Relaxed structures from a DFT study of S substituting for Al at the coincidence interface of NiAl(110) with Si-terminated 3C-SiC(111)

They can include metastable forms and reference structures, such as a clean host or a free molecule. Learned potentials proposed many of the starting structures, and made any amorphous part.

A slab (Al59C56Ni60SSi56, net moment 3 μB), relaxed in r2SCAN with the first 48 atoms held:
232
Lattice="0 8.0993 0 -14.3177 0 0 0 0 33.24" pbc="T T F"
Si -14.271 0.016 14.029
Si -2.995 0.574 14.04
Si -0.983 2.911 14
Si -4.018 3.498 13.998
Si -13.252 5.197 14.044
Si -1.98 5.768 14.022
Si -5.034 6.35 14.031
Si -8.126 6.944 14.022
Si -6.059 1.154 14.105
Si -9.154 1.729 14.142
Si -12.248 2.318 14.051
Si -7.07 4.089 14.058
Si -10.185 4.643 14.057
Si -11.228 7.547 14.056
C -2.678 2.324 14.635
C -5.705 2.917 14.592
C -0.622 4.632 14.622
C -3.672 5.217 14.618
C -12.92 6.954 14.571
C -1.64 7.537 14.625
C -4.682 0.003 14.721
C -10.888 1.192 14.744
C -13.958 1.771 14.692
C -8.787 3.513 14.713
C -11.867 4.051 14.686
C -6.752 5.821 14.674
C -9.829 6.373 14.699
C -7.776 0.564 14.789
Al -10.721 2.905 16.445
Ni -0.546 0.825 16.458
Ni -3.714 1.017 16.47
Al -13.605 2.851 16.503
Al -2.242 3.004 16.506
Al -5.167 3.062 16.527
Ni -9.293 4.966 16.465
Al -13.447 6.874 16.506
Al -2.092 6.977 16.52
Al -7.948 3.015 16.563
Ni -12.108 4.766 16.646
Ni -0.666 4.854 16.634
Ni -3.642 5.084 16.633
Ni -6.503 5.178 16.638
Al -10.624 6.894 16.598
Al -7.863 7.052 16.592
Al -5.022 7.127 16.579
Ni -11.882 0.852 16.651
Ni -6.678 0.978 16.685
Ni -9.283 0.918 16.761
S -11.535 5.758 4.86
Si -9.182 1.69 6.444
Si -2.008 5.767 6.45
Si -3.036 0.551 6.471
Si -6.113 1.137 6.484
Si -12.254 2.274 6.509
Si -0.983 2.849 6.458
Si -4.071 3.445 6.472
Si -7.132 4.034 6.463
Si -5.085 6.342 6.47
Si -8.159 6.918 6.53
Si -14.281 8.057 6.527
Si -10.289 4.676 6.594
Si -13.137 5.206 6.586
Si -11.24 7.362 6.595
C -10.889 1.067 7.011
C -8.887 3.478 6.999
C -0.576 4.623 6.981
C -7.817 0.57 7.1
C -13.942 1.706 7.102
C -2.688 2.302 7.071
C -5.777 2.881 7.091
C -3.705 5.19 7.066
C -6.788 5.767 7.098
C -1.666 7.496 7.09
C -4.741 8.086 7.081
C -11.892 3.983 7.214
C -9.83 6.347 7.224
C -12.929 6.926 7.215
Si -7.802 0.571 9.01
Si -10.872 1.114 9.005
Si -13.947 1.715 9.012
Si -2.693 2.3 8.979
Si -5.761 2.885 8.997
Si -8.837 3.464 8.995
Si -0.62 4.62 8.973
Si -3.708 5.199 8.975
Si -6.774 5.773 9.005
Si -1.672 7.503 8.998
Si -4.737 8.089 8.989
Si -11.893 4.011 9.09
Si -9.83 6.351 9.097
Si -12.924 6.929 9.089
C -12.567 0.577 9.639
C -1.33 1.147 9.601
C -4.395 1.731 9.604
C -7.469 2.316 9.614
C -10.515 2.857 9.634
C -13.601 3.455 9.626
C -2.327 4.049 9.562
C -5.407 4.627 9.604
C -8.47 5.189 9.64
C -0.304 6.352 9.626
C -3.371 6.937 9.601
C -6.438 7.518 9.614
C -9.498 0.004 9.651
C -11.541 5.771 9.67
Si -12.571 0.581 11.542
Si -1.332 1.155 11.505
Si -4.391 1.734 11.516
Si -13.602 3.47 11.527
Si -2.334 4.057 11.483
Si -5.4 4.63 11.512
Si -8.464 5.191 11.542
Si -0.3 6.358 11.531
Si -3.362 6.943 11.51
Si -6.424 7.525 11.522
Si -9.497 0.011 11.556
Si -7.452 2.314 11.552
Si -10.511 2.875 11.562
Si -11.544 5.777 11.563
C -14.277 0.019 12.12
C -3.027 0.585 12.126
C -0.982 2.897 12.104
C -4.027 3.481 12.087
C -7.098 4.057 12.143
C -13.243 5.202 12.13
C -1.995 5.792 12.108
C -5.061 6.378 12.123
C -8.129 6.95 12.136
C -6.091 1.154 12.158
C -9.148 1.737 12.207
C -12.228 2.321 12.15
C -10.165 4.624 12.153
C -11.191 7.533 12.157
Al -2.138 0.928 18.43
Ni -0.646 6.976 18.446
Al -13.551 0.882 18.5
Al -5.042 0.973 18.532
Ni -12.134 2.877 18.549
Ni -9.334 2.939 18.548
Ni -0.722 2.916 18.508
Ni -6.509 3.003 18.516
Ni -3.637 2.979 18.469
Al -2.138 4.976 18.548
Ni -12.103 6.945 18.511
Ni -3.558 7.023 18.525
Al -13.564 4.926 18.572
Al -10.703 4.938 18.579
Al -7.908 4.995 18.586
Al -5.041 5.018 18.58
Ni -9.28 7.007 18.612
Ni -6.459 7.059 18.609
Al -10.706 0.899 18.68
Al -7.899 0.952 18.7
Ni -3.56 0.917 20.493
Ni -0.711 0.936 20.483
Al -2.15 2.941 20.537
Al -2.117 7.006 20.539
Ni -12.177 0.937 20.608
Ni -6.425 0.91 20.617
Al -13.599 2.94 20.569
Al -10.737 2.952 20.618
Al -7.88 2.961 20.614
Al -5.015 2.951 20.561
Ni -12.168 4.965 20.597
Ni -9.311 4.98 20.607
Ni -6.444 4.985 20.59
Ni -3.564 4.973 20.57
Ni -0.704 4.969 20.575
Al -13.588 6.997 20.559
Al -10.745 6.987 20.625
Al -7.875 6.996 20.647
Al -4.989 7.007 20.588
Ni -9.315 0.92 20.701
Al -2.137 0.923 22.547
Al -13.625 0.923 22.579
Al -7.848 0.924 22.638
Al -4.976 0.924 22.586
Ni -6.419 2.943 22.618
Ni -12.176 2.953 22.648
Ni -3.56 2.954 22.594
Ni -0.718 2.956 22.608
Al -13.587 4.976 22.619
Al -10.742 4.975 22.648
Al -7.884 4.971 22.635
Al -4.998 4.969 22.593
Al -2.138 4.973 22.585
Ni -12.178 7.005 22.644
Ni -6.415 6.992 22.644
Ni -3.557 6.99 22.611
Ni -0.717 6.989 22.598
Al -10.761 0.925 22.655
Ni -9.318 2.941 22.655
Ni -9.321 7.007 22.671
Ni -12.204 0.926 24.611
Ni -9.294 0.922 24.619
Ni -6.409 0.921 24.622
Ni -3.557 0.923 24.593
Ni -0.728 0.925 24.593
Al -13.624 2.949 24.624
Al -4.99 2.949 24.622
Al -2.149 2.948 24.62
Al -7.847 2.951 24.628
Ni -6.413 4.98 24.605
Ni -3.564 4.977 24.605
Ni -0.728 4.967 24.607
Al -13.624 6.995 24.622
Al -7.85 6.996 24.64
Al -4.984 6.999 24.636
Al -2.141 6.998 24.622
Al -10.741 2.963 24.708
Ni -12.165 4.968 24.676
Ni -9.319 4.974 24.675
Al -10.748 6.983 24.711
Ni -12.289 2.904 26.54
Ni -9.19 2.909 26.536
Ni -0.742 2.95 26.547
Ni -6.403 2.95 26.545
Ni -3.571 2.95 26.541
Ni -12.29 7.037 26.541
Ni -9.196 7.039 26.543
Ni -3.56 6.998 26.549
Ni -0.738 6.994 26.549
Ni -6.404 7.002 26.554
Al -10.743 0.924 26.697
Al -7.839 0.925 26.748
Al -4.985 0.925 26.738
Al -2.148 0.924 26.735
Al -13.627 4.972 26.721
Al -7.838 4.973 26.716
Al -4.992 4.974 26.733
Al -2.152 4.972 26.733
Al -13.638 0.922 26.751

A slab (Al59C56Ni60SSi56, net moment 1.9 μB), relaxed in r2SCAN with the first 48 atoms held:
232
Lattice="0 8.0993 0 -14.3177 0 0 0 0 33.24" pbc="T T F"
Si -14.271 0.016 14.029
Si -2.995 0.574 14.04
Si -0.983 2.911 14
Si -4.018 3.498 13.998
Si -13.252 5.197 14.044
Si -1.98 5.768 14.022
Si -5.034 6.35 14.031
Si -8.126 6.944 14.022
Si -6.059 1.154 14.105
Si -9.154 1.729 14.142
Si -12.248 2.318 14.051
Si -7.07 4.089 14.058
Si -10.185 4.643 14.057
Si -11.228 7.547 14.056
C -2.678 2.324 14.635
C -5.705 2.917 14.592
C -0.622 4.632 14.622
C -3.672 5.217 14.618
C -12.92 6.954 14.571
C -1.64 7.537 14.625
C -4.682 0.003 14.721
C -10.888 1.192 14.744
C -13.958 1.771 14.692
C -8.787 3.513 14.713
C -11.867 4.051 14.686
C -6.752 5.821 14.674
C -9.829 6.373 14.699
C -7.776 0.564 14.789
Al -10.721 2.905 16.445
Ni -0.546 0.825 16.458
Ni -3.714 1.017 16.47
Al -13.605 2.851 16.503
Al -2.242 3.004 16.506
Al -5.167 3.062 16.527
Ni -9.293 4.966 16.465
Al -13.447 6.874 16.506
Al -2.092 6.977 16.52
Al -7.948 3.015 16.563
Ni -12.108 4.766 16.646
Ni -0.666 4.854 16.634
Ni -3.642 5.084 16.633
Ni -6.503 5.178 16.638
Al -10.624 6.894 16.598
Al -7.863 7.052 16.592
Al -5.022 7.127 16.579
Ni -11.882 0.852 16.651
Ni -6.678 0.978 16.685
Ni -9.283 0.918 16.761
Si -3.042 0.544 6.502
Si -6.115 1.131 6.514
Si -9.178 1.706 6.527
Si -12.237 2.282 6.518
Si -0.994 2.859 6.505
Si -4.072 3.437 6.508
Si -7.138 4.016 6.524
Si -10.189 4.599 6.529
Si -13.256 5.172 6.512
Si -2.015 5.748 6.5
Si -5.091 6.333 6.505
Si -8.151 6.918 6.52
Si -11.214 7.489 6.52
Si -14.284 8.065 6.506
C -7.808 0.56 7.126
C -10.874 1.133 7.127
C -13.941 1.711 7.104
C -2.697 2.289 7.098
C -5.767 2.871 7.121
C -8.831 3.446 7.137
C -11.889 4.025 7.122
C -0.642 4.603 7.099
C -3.718 5.184 7.096
C -6.787 5.762 7.113
C -9.846 6.344 7.125
C -12.915 6.918 7.111
C -1.67 7.493 7.096
C -4.743 8.077 7.102
Si -7.803 0.567 9.029
Si -10.87 1.142 9.028
Si -13.94 1.717 9.007
Si -2.695 2.296 9.002
Si -5.763 2.876 9.024
Si -8.825 3.453 9.039
Si -11.887 4.032 9.025
Si -0.64 4.612 9.001
Si -3.713 5.192 9.001
Si -6.781 5.771 9.016
Si -9.844 6.352 9.028
Si -12.912 6.925 9.014
Si -1.666 7.501 9.001
Si -4.738 8.083 9.007
C -12.57 0.569 9.635
C -1.327 1.146 9.613
C -4.396 1.723 9.628
C -13.591 3.458 9.622
C -2.342 4.042 9.605
C -5.413 4.623 9.626
C -8.479 5.201 9.643
C -11.542 5.778 9.639
C -0.294 6.355 9.62
C -3.368 6.934 9.616
C -6.436 7.513 9.634
C -7.46 2.304 9.662
C -10.523 2.88 9.66
C -9.501 8.096 9.651
Si -9.499 0.006 11.547
Si -12.574 0.575 11.53
Si -1.327 1.154 11.507
Si -4.392 1.73 11.529
Si -13.593 3.47 11.516
Si -2.34 4.053 11.497
Si -5.405 4.628 11.521
Si -8.472 5.2 11.537
Si -11.544 5.78 11.537
Si -0.29 6.361 11.52
Si -3.358 6.942 11.515
Si -6.425 7.523 11.53
Si -7.451 2.308 11.568
Si -10.519 2.886 11.562
C -14.276 0.018 12.13
C -3.024 0.584 12.138
C -0.979 2.897 12.112
C -4.033 3.479 12.107
C -13.238 5.202 12.133
C -1.99 5.793 12.117
C -5.059 6.376 12.136
C -8.129 6.953 12.148
C -6.089 1.149 12.181
C -9.153 1.736 12.216
C -12.23 2.316 12.159
C -7.105 4.06 12.155
C -10.17 4.632 12.163
C -11.192 7.53 12.16
Al -2.141 0.927 18.428
Ni -0.648 6.973 18.445
Al -13.548 0.881 18.499
Al -5.049 0.972 18.538
Ni -0.723 2.915 18.509
Ni -6.508 3.006 18.52
Ni -3.643 2.977 18.471
Al -2.145 4.975 18.543
Ni -12.098 6.943 18.513
Ni -3.564 7.025 18.526
Ni -12.128 2.876 18.555
Ni -9.328 2.937 18.557
Al -13.564 4.925 18.564
Al -10.695 4.937 18.573
Al -7.902 4.995 18.583
Al -5.042 5.017 18.581
Ni -9.273 7.008 18.62
Ni -6.46 7.057 18.619
Al -10.701 0.898 18.682
Al -7.895 0.951 18.704
Ni -3.563 0.916 20.489
Ni -0.713 0.934 20.478
Al -2.155 2.941 20.53
Al -13.587 6.997 20.544
Al -2.123 7.005 20.532
Ni -12.169 0.934 20.615
Ni -6.437 0.908 20.642
Al -13.6 2.938 20.556
Al -10.723 2.948 20.623
Al -5.022 2.948 20.568
Al -7.876 2.956 20.627
Ni -12.155 4.962 20.574
Ni -9.299 4.977 20.594
Ni -6.447 4.983 20.594
Ni -3.571 4.971 20.573
Ni -0.71 4.97 20.559
Al -10.73 6.988 20.628
Al -4.995 7.007 20.597
Ni -9.3 0.919 20.712
Al -7.873 6.997 20.663
Al -2.141 0.923 22.538
Al -13.621 0.924 22.579
Al -4.973 0.923 22.591
Ni -12.186 2.948 22.615
Ni -6.429 2.932 22.637
Ni -3.556 2.956 22.585
Ni -0.715 2.954 22.59
Al -13.6 4.976 22.577
Al -10.735 4.974 22.623
Al -7.868 4.968 22.645
Al -5 4.968 22.6
Al -2.133 4.972 22.579
Ni -12.188 7.012 22.609
Ni -3.55 6.986 22.603
Ni -0.712 6.993 22.576
Al -10.746 0.925 22.675
Al -7.875 0.922 22.703
Ni -9.301 2.935 22.673
Ni -9.307 7.009 22.694
Ni -6.427 6.998 22.668
Ni -12.224 0.924 24.621
Ni -6.381 0.92 24.643
Ni -3.542 0.923 24.596
Ni -0.741 0.924 24.571
Al -13.62 2.945 24.617
Al -2.131 2.949 24.606
Al -10.777 2.95 24.647
Al -4.961 2.951 24.609
Ni -12.203 4.966 24.591
Ni -6.394 4.979 24.633
Ni -3.54 4.975 24.612
Ni -0.706 4.966 24.604
Al -13.62 6.997 24.611
Al -4.954 6.996 24.623
Al -2.122 6.994 24.608
Al -7.849 2.951 24.683
Ni -9.312 4.974 24.67
Al -10.786 6.994 24.654
Al -7.852 6.996 24.699
Ni -9.364 0.921 24.756
Ni -0.725 2.948 26.544
Ni -12.248 2.96 26.534
Ni -6.316 2.969 26.535
Ni -3.527 2.955 26.536
Ni -12.259 6.975 26.536
Ni -6.31 6.982 26.546
Ni -3.517 6.99 26.544
Ni -0.719 6.992 26.543
Ni -9.359 2.914 26.566
Ni -9.368 7.037 26.574
Al -13.637 0.921 26.696
Al -2.119 0.922 26.733
Al -13.605 4.967 26.737
Al -10.766 4.972 26.703
Al -7.857 4.976 26.709
Al -2.118 4.971 26.738
Al -7.615 0.925 26.773
Al -4.907 0.925 26.766
Al -4.951 4.972 26.757
S -9.764 0.929 27.459

A slab (Al59C56Ni60SSi56, net moment 1.9 μB), relaxed in r2SCAN with the first 48 atoms held:
232
Lattice="0 8.0993 0 -14.3177 0 0 0 0 33.24" pbc="T T F"
Si -14.271 0.016 14.029
Si -2.995 0.574 14.04
Si -0.983 2.911 14
Si -4.018 3.498 13.998
Si -13.252 5.197 14.044
Si -1.98 5.768 14.022
Si -5.034 6.35 14.031
Si -8.126 6.944 14.022
Si -6.059 1.154 14.105
Si -9.154 1.729 14.142
Si -12.248 2.318 14.051
Si -7.07 4.089 14.058
Si -10.185 4.643 14.057
Si -11.228 7.547 14.056
C -2.678 2.324 14.635
C -5.705 2.917 14.592
C -0.622 4.632 14.622
C -3.672 5.217 14.618
C -12.92 6.954 14.571
C -1.64 7.537 14.625
C -4.682 0.003 14.721
C -10.888 1.192 14.744
C -13.958 1.771 14.692
C -8.787 3.513 14.713
C -11.867 4.051 14.686
C -6.752 5.821 14.674
C -9.829 6.373 14.699
C -7.776 0.564 14.789
Al -10.721 2.905 16.445
Ni -0.546 0.825 16.458
Ni -3.714 1.017 16.47
Al -13.605 2.851 16.503
Al -2.242 3.004 16.506
Al -5.167 3.062 16.527
Ni -9.293 4.966 16.465
Al -13.447 6.874 16.506
Al -2.092 6.977 16.52
Al -7.948 3.015 16.563
Ni -12.108 4.766 16.646
Ni -0.666 4.854 16.634
Ni -3.642 5.084 16.633
Ni -6.503 5.178 16.638
Al -10.624 6.894 16.598
Al -7.863 7.052 16.592
Al -5.022 7.127 16.579
Ni -11.882 0.852 16.651
Ni -6.678 0.978 16.685
Ni -9.283 0.918 16.761
Si -3.042 0.544 6.502
Si -6.114 1.131 6.514
Si -9.178 1.706 6.527
Si -12.236 2.282 6.518
Si -0.994 2.859 6.505
Si -4.072 3.437 6.508
Si -7.138 4.016 6.524
Si -10.189 4.599 6.529
Si -13.256 5.172 6.512
Si -2.015 5.748 6.5
Si -5.09 6.333 6.505
Si -8.151 6.918 6.52
Si -11.214 7.49 6.52
Si -14.284 8.065 6.506
C -7.808 0.56 7.126
C -10.873 1.133 7.127
C -13.941 1.711 7.104
C -2.697 2.289 7.098
C -5.767 2.871 7.121
C -8.83 3.446 7.137
C -11.888 4.025 7.122
C -0.642 4.603 7.099
C -3.718 5.184 7.096
C -6.787 5.763 7.113
C -9.846 6.344 7.125
C -12.914 6.918 7.111
C -1.669 7.493 7.096
C -4.743 8.077 7.102
Si -7.803 0.567 9.029
Si -10.869 1.142 9.028
Si -13.94 1.717 9.008
Si -2.695 2.296 9.002
Si -5.763 2.876 9.024
Si -8.824 3.453 9.039
Si -11.887 4.032 9.025
Si -0.64 4.612 9.001
Si -3.713 5.192 9.001
Si -6.781 5.771 9.016
Si -9.844 6.352 9.028
Si -12.912 6.925 9.014
Si -1.666 7.501 9.001
Si -4.737 8.083 9.007
C -12.57 0.569 9.635
C -1.327 1.146 9.613
C -4.396 1.723 9.628
C -13.591 3.458 9.622
C -2.342 4.042 9.605
C -5.413 4.623 9.626
C -8.478 5.201 9.643
C -11.542 5.778 9.639
C -0.294 6.355 9.62
C -3.368 6.934 9.616
C -6.435 7.513 9.634
C -7.459 2.304 9.662
C -10.523 2.88 9.66
C -9.501 8.096 9.651
Si -9.499 0.006 11.548
Si -12.574 0.575 11.53
Si -1.327 1.154 11.507
Si -4.392 1.73 11.529
Si -13.593 3.47 11.516
Si -2.34 4.053 11.497
Si -5.405 4.628 11.521
Si -8.472 5.2 11.537
Si -11.544 5.78 11.537
Si -0.29 6.361 11.52
Si -3.358 6.941 11.515
Si -6.424 7.523 11.53
Si -7.451 2.308 11.568
Si -10.519 2.886 11.562
C -14.276 0.018 12.13
C -3.024 0.584 12.138
C -0.978 2.897 12.112
C -4.033 3.479 12.107
C -13.238 5.202 12.133
C -1.99 5.793 12.117
C -5.059 6.376 12.136
C -8.129 6.952 12.148
C -6.089 1.149 12.181
C -9.153 1.736 12.216
C -12.23 2.316 12.159
C -7.105 4.06 12.155
C -10.169 4.632 12.163
C -11.192 7.53 12.161
Al -2.14 0.928 18.427
Al -13.552 0.881 18.496
Al -5.044 0.973 18.531
Ni -0.724 2.916 18.513
Ni -6.507 3.004 18.519
Ni -3.638 2.977 18.472
Ni -12.102 6.945 18.514
Ni -3.559 7.025 18.528
Ni -0.65 6.974 18.45
Ni -12.133 2.877 18.555
Ni -9.331 2.94 18.554
Al -13.569 4.925 18.57
Al -10.703 4.937 18.575
Al -7.901 4.995 18.583
Al -5.036 5.017 18.582
Al -2.143 4.974 18.553
Ni -9.277 7.005 18.617
Ni -6.457 7.058 18.616
Al -10.703 0.898 18.679
Al -7.897 0.951 18.699
Ni -3.561 0.917 20.485
Ni -0.714 0.932 20.473
Al -2.153 2.944 20.537
Al -2.123 7.001 20.539
Ni -12.179 0.933 20.605
Ni -6.426 0.908 20.623
Al -13.602 2.938 20.567
Al -10.736 2.948 20.619
Al -7.873 2.958 20.616
Al -5.015 2.95 20.565
Ni -12.17 4.962 20.584
Ni -9.307 4.976 20.59
Ni -6.436 4.983 20.593
Ni -3.57 4.971 20.593
Ni -0.706 4.968 20.588
Al -13.59 6.994 20.555
Al -10.743 6.986 20.624
Al -7.868 6.995 20.65
Al -4.989 7.004 20.593
Ni -9.306 0.918 20.705
Al -2.138 0.921 22.527
Al -13.621 0.921 22.58
Al -4.978 0.922 22.59
Ni -12.193 2.95 22.64
Ni -9.305 2.931 22.648
Ni -6.411 2.94 22.627
Ni -3.566 2.956 22.585
Ni -0.713 2.955 22.597
Al -13.617 4.973 22.63
Al -10.741 4.972 22.613
Al -7.868 4.967 22.616
Al -4.982 4.967 22.634
Al -2.137 4.97 22.61
Ni -12.196 7.003 22.632
Ni -3.562 6.983 22.606
Ni -0.712 6.986 22.582
Al -10.766 0.922 22.651
Al -7.842 0.921 22.656
Ni -9.308 7.01 22.665
Ni -6.408 6.99 22.657
Ni -12.213 0.923 24.642
Ni -9.305 0.918 24.644
Ni -6.391 0.916 24.646
Ni -3.566 0.92 24.58
Ni -0.712 0.923 24.576
Al -7.856 2.943 24.649
Al -2.143 2.885 24.564
Al -4.986 2.954 24.645
Ni -12.162 4.965 24.612
Ni -9.304 4.971 24.614
Ni -6.443 4.976 24.611
Al -13.616 6.985 24.647
Al -2.133 7.055 24.568
Al -10.745 2.943 24.654
Al -13.618 2.954 24.652
Ni -3.499 4.972 24.729
Ni -0.779 4.967 24.733
Al -10.753 6.997 24.656
Al -7.86 6.997 24.662
Al -4.98 6.986 24.66
Ni -12.174 2.931 26.565
Ni -9.299 2.934 26.553
Ni -6.428 2.934 26.56
Ni -3.523 3.006 26.55
Ni -0.767 3.007 26.556
S -2.144 4.967 26.638
Ni -3.51 6.93 26.558
Ni -0.755 6.935 26.555
Ni -12.178 7.006 26.566
Ni -9.309 7.005 26.559
Ni -6.428 7.008 26.569
Al -13.654 0.922 26.729
Al -10.748 0.921 26.746
Al -7.857 0.92 26.745
Al -4.946 0.919 26.727
Al -2.14 0.92 26.699
Al -13.488 4.968 26.738
Al -10.715 4.968 26.739
Al -7.889 4.97 26.738
Al -5.113 4.97 26.735

A slab (Al59C56Ni60SSi56, net moment 1.9 μB), relaxed in r2SCAN with the first 48 atoms held:
232
Lattice="0 8.0993 0 -14.3177 0 0 0 0 33.24" pbc="T T F"
Si -14.271 0.016 14.029
Si -2.995 0.574 14.04
Si -0.983 2.911 14
Si -4.018 3.498 13.998
Si -13.252 5.197 14.044
Si -1.98 5.768 14.022
Si -5.034 6.35 14.031
Si -8.126 6.944 14.022
Si -6.059 1.154 14.105
Si -9.154 1.729 14.142
Si -12.248 2.318 14.051
Si -7.07 4.089 14.058
Si -10.185 4.643 14.057
Si -11.228 7.547 14.056
C -2.678 2.324 14.635
C -5.705 2.917 14.592
C -0.622 4.632 14.622
C -3.672 5.217 14.618
C -12.92 6.954 14.571
C -1.64 7.537 14.625
C -4.682 0.003 14.721
C -10.888 1.192 14.744
C -13.958 1.771 14.692
C -8.787 3.513 14.713
C -11.867 4.051 14.686
C -6.752 5.821 14.674
C -9.829 6.373 14.699
C -7.776 0.564 14.789
Al -10.721 2.905 16.445
Ni -0.546 0.825 16.458
Ni -3.714 1.017 16.47
Al -13.605 2.851 16.503
Al -2.242 3.004 16.506
Al -5.167 3.062 16.527
Ni -9.293 4.966 16.465
Al -13.447 6.874 16.506
Al -2.092 6.977 16.52
Al -7.948 3.015 16.563
Ni -12.108 4.766 16.646
Ni -0.666 4.854 16.634
Ni -3.642 5.084 16.633
Ni -6.503 5.178 16.638
Al -10.624 6.894 16.598
Al -7.863 7.052 16.592
Al -5.022 7.127 16.579
Ni -11.882 0.852 16.651
Ni -6.678 0.978 16.685
Ni -9.283 0.918 16.761
Si -3.041 0.544 6.502
Si -6.114 1.131 6.514
Si -9.178 1.706 6.527
Si -12.236 2.282 6.518
Si -0.994 2.859 6.505
Si -4.072 3.437 6.508
Si -7.138 4.016 6.524
Si -10.189 4.599 6.529
Si -13.256 5.172 6.512
Si -2.015 5.748 6.5
Si -5.09 6.333 6.505
Si -8.151 6.918 6.52
Si -11.214 7.49 6.52
Si -14.284 8.065 6.506
C -7.808 0.56 7.126
C -10.873 1.133 7.127
C -13.941 1.711 7.104
C -2.697 2.289 7.098
C -5.767 2.871 7.121
C -8.83 3.446 7.137
C -11.888 4.025 7.122
C -0.642 4.603 7.099
C -3.718 5.184 7.096
C -6.787 5.762 7.113
C -9.846 6.344 7.125
C -12.914 6.918 7.111
C -1.669 7.493 7.096
C -4.743 8.077 7.102
Si -7.803 0.567 9.029
Si -10.869 1.142 9.028
Si -13.94 1.717 9.008
Si -2.695 2.296 9.002
Si -5.763 2.876 9.024
Si -8.824 3.453 9.039
Si -11.887 4.032 9.025
Si -0.64 4.612 9.001
Si -3.713 5.192 9.001
Si -6.781 5.771 9.016
Si -9.844 6.352 9.028
Si -12.912 6.925 9.014
Si -1.666 7.501 9.001
Si -4.737 8.083 9.007
C -12.57 0.569 9.635
C -1.327 1.146 9.613
C -4.396 1.723 9.628
C -13.591 3.458 9.622
C -2.342 4.042 9.605
C -5.413 4.623 9.626
C -8.478 5.201 9.643
C -11.542 5.778 9.639
C -0.294 6.355 9.62
C -3.368 6.934 9.616
C -6.435 7.513 9.634
C -7.459 2.304 9.662
C -10.523 2.88 9.66
C -9.5 8.096 9.651
Si -9.499 0.006 11.548
Si -12.573 0.575 11.53
Si -1.327 1.154 11.507
Si -4.392 1.73 11.529
Si -13.593 3.47 11.516
Si -2.339 4.053 11.497
Si -5.405 4.628 11.521
Si -8.472 5.2 11.537
Si -11.544 5.78 11.538
Si -0.29 6.361 11.52
Si -3.358 6.941 11.515
Si -6.424 7.523 11.53
Si -7.451 2.308 11.568
Si -10.519 2.886 11.562
C -14.276 0.018 12.13
C -3.024 0.584 12.138
C -0.978 2.897 12.112
C -4.032 3.479 12.106
C -13.238 5.202 12.133
C -1.989 5.793 12.117
C -5.059 6.376 12.136
C -8.129 6.952 12.148
C -6.089 1.149 12.181
C -9.153 1.736 12.216
C -12.23 2.316 12.159
C -7.105 4.06 12.155
C -10.169 4.632 12.163
C -11.192 7.53 12.161
Al -2.134 0.929 18.433
Al -13.555 0.883 18.502
Al -5.039 0.974 18.53
Ni -0.721 2.917 18.515
Ni -6.508 3.006 18.516
Ni -3.632 2.979 18.471
Ni -12.108 6.943 18.519
Ni -3.552 7.026 18.526
Ni -0.646 6.976 18.451
Ni -12.141 2.881 18.56
Ni -9.34 2.941 18.551
Al -13.569 4.927 18.574
Al -10.708 4.939 18.578
Al -7.91 4.998 18.58
Al -5.036 5.019 18.575
Al -2.134 4.976 18.55
Ni -9.286 7.007 18.616
Ni -6.458 7.06 18.61
Al -10.713 0.901 18.68
Al -7.901 0.953 18.695
Ni -3.554 0.92 20.494
Ni -0.708 0.937 20.494
Al -2.145 2.944 20.544
Al -2.113 7.008 20.547
Ni -12.191 0.939 20.614
Ni -6.422 0.913 20.61
Al -13.603 2.943 20.584
Al -10.749 2.953 20.623
Al -7.88 2.962 20.6
Al -5.011 2.953 20.554
Ni -12.176 4.968 20.599
Ni -9.319 4.982 20.6
Ni -6.441 4.987 20.577
Ni -3.562 4.975 20.566
Ni -0.701 4.972 20.591
Al -13.592 6.999 20.573
Al -10.756 6.991 20.63
Al -7.874 6.999 20.634
Al -4.985 7.009 20.582
Ni -9.321 0.923 20.694
Al -13.625 0.925 22.615
Al -7.849 0.925 22.626
Al -4.98 0.925 22.582
Al -2.137 0.924 22.555
Ni -9.305 2.943 22.625
Ni -6.422 2.941 22.599
Ni -3.567 2.952 22.586
Ni -0.711 2.96 22.628
Al -10.751 4.977 22.649
Al -7.871 4.972 22.609
Al -4.995 4.97 22.583
Al -2.142 4.974 22.59
Ni -9.308 7.008 22.643
Ni -6.419 6.995 22.628
Ni -3.563 6.994 22.604
Ni -0.709 6.989 22.617
Al -10.765 0.927 22.653
Ni -12.188 2.953 22.666
Al -13.584 4.978 22.653
Ni -12.191 7.009 22.66
Ni -9.282 0.922 24.612
Ni -6.424 0.921 24.618
Ni -3.58 0.925 24.599
Ni -0.753 0.927 24.615
Al -5.007 2.949 24.61
Al -2.176 2.948 24.607
Al -7.849 2.951 24.621
Ni -9.271 4.974 24.615
Ni -6.407 4.981 24.588
Ni -3.579 4.978 24.613
Ni -0.746 4.967 24.631
Al -7.853 6.996 24.635
Al -5.002 7.002 24.625
Al -2.168 7 24.611
Ni -12.182 0.926 24.682
Al -13.622 2.946 24.677
Al -10.705 2.952 24.652
Ni -12.133 4.967 24.725
Al -13.622 6.999 24.675
Al -10.713 6.994 24.657
Ni -9.222 2.926 26.532
Ni -6.42 2.948 26.542
Ni -3.611 2.946 26.537
Ni -0.829 2.931 26.539
Ni -9.228 7.021 26.541
Ni -3.603 7.004 26.545
Ni -0.823 7.017 26.54
Ni -12.123 2.985 26.571
Ni -12.126 6.956 26.575
Ni -6.42 7.005 26.553
Al -13.624 0.924 26.715
Al -10.716 0.924 26.706
Al -7.857 0.925 26.741
Al -5.012 0.926 26.741
Al -7.837 4.974 26.692
Al -5.023 4.975 26.736
Al -2.189 0.925 26.758
Al -13.847 4.973 26.771
Al -2.225 4.974 26.766
S -11.707 4.968 27.474
